Relaxed structures: In0.4375Ga0.5625P/GaAs0.375P0.625 on AlP0.875Sb0.125(001)

Each layer is strained to the substrate's lattice, and an alloy is one quasirandom cell.

Bulk GaAs0.375P0.625, strained in its (001) plane (GaAs0.375P0.625), relaxed in r2SCAN+rVV10:
{"group": "Pm", "cell": {"a": 7.85, "b": 7.85, "c": 10.965, "beta": 90.0}, "sites": [["As", "1a", 0.5016, 0, 0.9354], ["As", "1a", 0.5023, 0, 0.4396], ["As", "1a", 0.9978, 0, 0.4397], ["As", "1b", 0.5021, 0.5, 0.4395], ["As", "2c", 0.2483, 0.2521, 0.1853], ["Ga", "1a", 0.2435, 0, 0.8103], ["Ga", "1a", 0.2498, 0, 0.3127], ["Ga", "1a", 0.7504, 0, 0.3056], ["Ga", "1a", 0.7561, 0, 0.8084], ["Ga", "1b", 0.2436, 0.5, 0.3172], ["Ga", "1b", 0.2497, 0.5, 0.8144], ["Ga", "1b", 0.7503, 0.5, 0.8126], ["Ga", "1b", 0.7564, 0.5, 0.31], ["Ga", "2c", 0.5007, 0.2503, 0.5702], ["Ga", "2c", 0.5059, 0.2564, 0.0613], ["Ga", "2c", 0.9945, 0.2503, 0.057], ["Ga", "2c", 0.999, 0.2563, 0.5659], ["P", "1a", 0.998, 0, 0.9354], ["P", "1b", 0.5019, 0.5, 0.9352], ["P", "1b", 0.9979, 0.5, 0.4398], ["P", "1b", 0.9982, 0.5, 0.9353], ["P", "2c", 0.248, 0.2518, 0.6897], ["P", "2c", 0.7517, 0.2518, 0.6897], ["P", "2c", 0.7522, 0.252, 0.1852]]}

A superlattice of the two layers (11 As, 38 Ga, 10 In and 37 P atoms), relaxed in r2SCAN:
96
Lattice="7.8503 0 0 0 7.8503 0 0 0 33.568" pbc="T T T"
Ga 3.956 3.946 0.772
In 7.814 3.973 0.765
Ga 3.958 7.827 0.816
In 7.816 7.802 0.773
P 2.064 4.014 2.146
P 5.779 3.927 2.249
P 2.047 7.754 2.185
P 5.801 -0.001 2.29
In 2 1.976 3.615
Ga 5.834 1.983 3.607
Ga 2.016 5.865 3.582
Ga 5.838 5.869 3.599
P 0.002 5.799 4.858
P 7.733 2.057 4.979
P 3.927 5.885 4.99
P 4.031 1.959 5.101
Ga 3.952 3.957 6.365
Ga 7.808 3.966 6.351
Ga 3.961 7.813 6.371
In 7.811 7.815 6.376
P 1.966 3.928 7.633
P 2.074 0.003 7.73
P 5.866 4.031 7.753
P 5.771 7.744 7.852
In 2.035 1.993 9.244
In 5.829 1.988 9.249
In 2.023 5.863 9.242
Ga 5.825 5.862 9.244
P 7.743 5.881 10.566
P 0.01 1.966 10.69
P 4.032 5.863 10.791
P 3.931 1.979 10.917
Ga 3.962 3.96 12.212
In 7.816 3.965 12.174
Ga 3.961 7.811 12.18
In 7.816 7.808 12.161
P 2.052 4.04 13.576
P 2.057 7.73 13.559
P 5.8 3.926 13.682
P 5.795 7.848 13.665
In 2 1.956 14.984
Ga 5.842 1.959 15.005
Ga 1.999 5.889 15.014
Ga 5.856 5.891 14.998
P 7.837 5.894 16.31
P 7.748 1.958 16.38
P 3.942 5.888 16.385
P 4.023 1.961 16.477
Ga 7.788 3.941 17.675
Ga 3.988 3.954 17.749
Ga 3.988 7.821 17.748
Ga 7.789 7.837 17.69
As 1.942 3.935 19.075
P 5.91 3.953 19.112
As 1.946 7.842 19.079
P 5.908 7.824 19.116
Ga 5.9 1.965 20.415
Ga 1.956 1.965 20.485
Ga 1.912 5.887 20.521
Ga 5.936 5.886 20.482
As 3.943 1.964 21.874
As 7.837 1.963 21.883
As 3.932 5.888 21.881
P 7.842 5.888 21.88
Ga 3.93 0 23.309
Ga 3.93 3.927 23.31
Ga 7.846 3.976 23.26
Ga 7.846 7.801 23.26
P 1.945 3.94 24.617
P 5.906 3.941 24.615
P 1.945 7.837 24.618
P 5.906 7.836 24.616
Ga 1.906 1.964 25.934
Ga 5.942 1.964 25.919
Ga 1.955 5.888 25.982
Ga 5.898 5.888 25.965
As 3.934 1.964 27.29
P 7.839 1.965 27.319
P 3.939 5.887 27.291
P 7.84 5.887 27.325
Ga 7.813 0.002 28.659
Ga 7.813 3.925 28.665
Ga 3.968 3.975 28.664
Ga 3.968 7.801 28.661
P 5.878 3.934 30.036
As 1.975 7.837 30.05
P 5.88 7.843 30.029
As 1.977 3.939 30.058
Ga 5.847 1.959 31.364
Ga 5.906 5.892 31.381
Ga 2.009 1.959 31.459
Ga 1.949 5.892 31.5
As 7.829 1.959 32.744
P 7.814 5.89 32.731
As 3.953 1.952 32.927
As 3.969 5.898 32.887
